Relaxed structures: Pmmn RuB2(110) on P-3m1 SrZn2As2(10-11)

3 cells of RuB2(110) on 2 of SrZn2As2(10-11), with [001] along [1-210]; the film is strained by +4.1% and −0.9% in the plane and −0.7% along its normal. The learned potential PET-MAD placed the film on the substrate, for up to three pairs of terminations. DFT then relaxed up to 6 Å on each side of the interface, with the rest of the substrate held and the rest of the film rigid, and the same atoms of each slab alone.

The interface (28 As, 60 B, 30 Ru, 14 Sr and 28 Zn atoms), relaxed in r2SCAN+rVV10:
160
Lattice="4.2022 0 0 0 16.2186 0 0 0 46.08" pbc="T T F"
Zn 4.199 2.88 6.731
Zn 2.098 10.989 6.731
As 2.097 4.111 6.885
As 4.198 12.22 6.885
Sr 4.194 6.382 7.069
Sr 2.092 14.491 7.069
As 4.194 0.538 7.267
As 2.093 8.647 7.267
Zn 2.095 1.651 8.189
Zn 4.196 9.76 8.189
Zn 2.102 4.517 9.404
Zn 0.001 12.626 9.404
As 4.2 5.735 10.142
As 2.099 13.845 10.142
Sr 2.096 8.035 10.374
Sr 4.197 16.145 10.374
As 2.098 2.232 10.609
As 4.199 10.341 10.609
Zn 0 3.435 11.324
Zn 2.101 11.545 11.324
Zn 0 6.194 12.654
Zn 2.101 14.303 12.654
As 2.101 7.382 13.415
As 0 15.491 13.415
Sr 2.101 1.577 13.615
Sr 0 9.686 13.615
As 0 3.88 13.815
As 2.101 11.99 13.815
Zn 2.101 5.069 14.576
Zn 0 13.178 14.576
Zn 2.101 7.827 15.906
Zn 0 15.936 15.906
As 2.101 0.906 16.667
As 0 9.015 16.667
Sr 0 3.21 16.867
Sr 2.101 11.319 16.867
As 2.101 5.514 17.067
As 0 13.623 17.067
Zn 0 6.702 17.828
Zn 2.101 14.811 17.828
Zn 2.101 1.351 19.158
Zn 0 9.46 19.158
As 0 2.539 19.919
As 2.101 10.648 19.919
Sr 2.101 4.843 20.119
Sr 0 12.952 20.119
As 0 7.147 20.32
As 2.101 15.256 20.32
Zn 0 0.226 21.081
Zn 2.101 8.335 21.081
Zn 0 2.984 22.41
Zn 2.101 11.093 22.41
As 2.12 4.162 23.164
As 4.183 12.271 23.163
Sr 0.027 6.508 23.325
Sr 2.075 14.617 23.323
As 4.171 0.699 23.589
As 2.133 8.808 23.589
Zn 2.064 1.88 24.267
Zn 0.038 9.99 24.268
Zn 2.153 4.893 25.582
Zn 4.15 13.004 25.579
As 0.107 6.059 26.303
As 1.994 14.17 26.297
Sr 4.024 0.187 26.722
Sr 2.281 8.299 26.722
As 1.875 2.55 26.865
As 0.228 10.662 26.865
Zn 3.958 3.85 27.281
Zn 2.347 11.964 27.281
B 1.646 0.474 29.34
B 0.475 3.208 29.254
B 1.686 5.939 29.298
B 0.462 8.584 29.341
B 1.633 11.318 29.254
B 0.423 14.048 29.297
Ru 2.511 2.381 29.554
Ru 3.799 10.49 29.555
Ru 3.861 5.113 29.65
Ru 2.45 13.221 29.653
Ru 2.502 7.779 29.761
Ru 3.809 15.888 29.76
B 0.466 1.639 29.969
B 1.668 4.346 29.98
B 0.458 7.031 30.04
B 1.643 9.749 29.969
B 0.44 12.456 29.981
B 1.65 15.139 30.04
B 1.643 1.992 31.541
B 0.464 10.101 31.541
B 0.468 4.697 31.558
B 1.616 7.403 31.622
B 1.64 12.806 31.559
B 0.492 15.512 31.622
Ru 2.5 3.932 32.04
Ru 3.81 12.042 32.041
Ru 3.83 1.27 32.055
Ru 3.8 6.637 32.082
Ru 2.481 9.38 32.055
Ru 2.51 14.747 32.082
B 1.638 0.487 32.507
B 0.488 3.179 32.504
B 1.617 5.862 32.519
B 0.47 8.597 32.507
B 1.62 11.288 32.504
B 0.49 13.972 32.52
B 0.475 0.807 33.993
B 1.632 3.51 33.994
B 0.475 6.213 33.993
B 1.632 8.917 33.994
B 0.475 11.619 33.993
B 1.632 14.323 33.994
Ru 2.495 0.037 34.461
Ru 3.816 2.741 34.462
Ru 2.495 5.443 34.461
Ru 3.816 8.147 34.462
Ru 2.495 10.849 34.461
Ru 3.816 13.554 34.462
B 1.632 1.971 34.927
B 0.475 4.677 34.929
B 1.632 7.377 34.927
B 0.475 10.083 34.929
B 1.632 12.783 34.927
B 0.475 15.489 34.929
B 0.483 2.3 36.403
B 1.627 5.003 36.403
B 0.483 7.706 36.403
B 1.627 10.409 36.403
B 0.483 13.112 36.403
B 1.627 15.816 36.403
Ru 2.495 1.531 36.837
Ru 3.818 4.233 36.839
Ru 2.495 6.937 36.837
Ru 3.818 9.639 36.839
Ru 2.495 12.343 36.837
Ru 3.818 15.045 36.839
B 0.473 0.775 37.343
B 1.638 3.477 37.34
B 0.473 6.181 37.343
B 1.638 8.883 37.34
B 0.473 11.587 37.343
B 1.638 14.29 37.34
B 1.667 1.129 38.981
B 0.452 3.832 38.974
B 1.667 6.535 38.981
B 0.452 9.238 38.974
B 1.667 11.941 38.981
B 0.452 14.645 38.974
Ru 3.813 0.373 39.23
Ru 2.507 3.076 39.224
Ru 3.813 5.779 39.23
Ru 2.507 8.482 39.224
Ru 3.813 11.185 39.23
Ru 2.507 13.888 39.224
B 0.441 2.232 39.581
B 1.67 4.933 39.585
B 0.441 7.638 39.581
B 1.67 10.339 39.585
B 0.441 13.044 39.581
B 1.67 15.746 39.585

The strained slab of Pmmn RuB2(110) alone (60 B and 30 Ru atoms), relaxed in r2SCAN+rVV10:
90
Lattice="4.2022 0 0 0 16.2186 0 0 0 24" pbc="T T F"
B 1.623 0.494 6.814
B 0.416 3.267 6.84
B 0.441 8.651 6.848
B 0.437 14.061 6.844
B 0.392 1.616 6.894
B 1.653 5.933 6.864
B 1.652 11.351 6.852
Ru 2.429 2.406 7.186
Ru 2.496 7.814 7.238
Ru 3.805 10.524 7.236
Ru 2.486 13.242 7.229
Ru 3.777 15.899 7.235
Ru 3.771 5.134 7.255
B 1.618 4.345 7.525
B 0.44 7.062 7.473
B 1.652 9.764 7.47
B 0.444 12.467 7.464
B 1.637 15.18 7.529
B 1.665 2.034 9.104
B 0.467 4.735 9.12
B 1.635 7.44 9.116
B 0.466 10.144 9.11
B 1.633 12.846 9.107
B 0.46 15.574 9.109
Ru 3.793 1.281 9.646
Ru 2.503 3.983 9.602
Ru 3.81 6.697 9.616
Ru 2.495 9.397 9.607
Ru 3.81 12.099 9.608
Ru 2.498 14.797 9.613
B 1.617 0.517 10.032
B 0.489 3.193 10.034
B 1.617 11.328 10.049
B 0.481 14.032 10.047
B 1.617 5.919 10.053
B 0.485 8.624 10.051
B 0.474 0.853 11.536
B 1.63 3.557 11.537
B 0.474 6.259 11.536
B 1.63 8.963 11.537
B 0.474 11.666 11.536
B 1.63 14.369 11.537
Ru 2.493 0.083 12.003
Ru 3.814 2.788 12.005
Ru 2.493 5.489 12.003
Ru 3.814 8.194 12.005
Ru 2.493 10.896 12.003
Ru 3.814 13.6 12.005
B 1.63 2.017 12.47
B 0.473 4.723 12.472
B 1.63 7.423 12.47
B 0.473 10.129 12.472
B 1.63 12.83 12.47
B 0.473 15.535 12.472
B 0.481 2.346 13.946
B 1.625 5.05 13.946
B 0.481 7.753 13.946
B 1.625 10.456 13.946
B 0.481 13.159 13.946
B 1.625 15.862 13.946
Ru 2.493 1.577 14.38
Ru 3.817 4.279 14.382
Ru 2.493 6.983 14.38
Ru 3.817 9.685 14.382
Ru 2.493 12.389 14.38
Ru 3.817 15.092 14.382
B 0.471 0.821 14.886
B 1.636 3.524 14.883
B 0.471 6.227 14.886
B 1.636 8.93 14.883
B 0.471 11.633 14.886
B 1.636 14.336 14.883
B 1.665 1.175 16.524
B 0.45 3.879 16.517
B 1.665 6.582 16.524
B 0.45 9.285 16.517
B 1.665 11.988 16.524
B 0.45 14.691 16.517
Ru 3.811 0.419 16.773
Ru 2.505 3.122 16.767
Ru 3.811 5.825 16.773
Ru 2.505 8.528 16.767
Ru 3.811 11.232 16.773
Ru 2.505 13.934 16.767
B 0.439 2.278 17.124
B 1.668 4.979 17.128
B 0.439 7.684 17.124
B 1.668 10.386 17.128
B 0.439 13.09 17.124
B 1.668 15.792 17.128
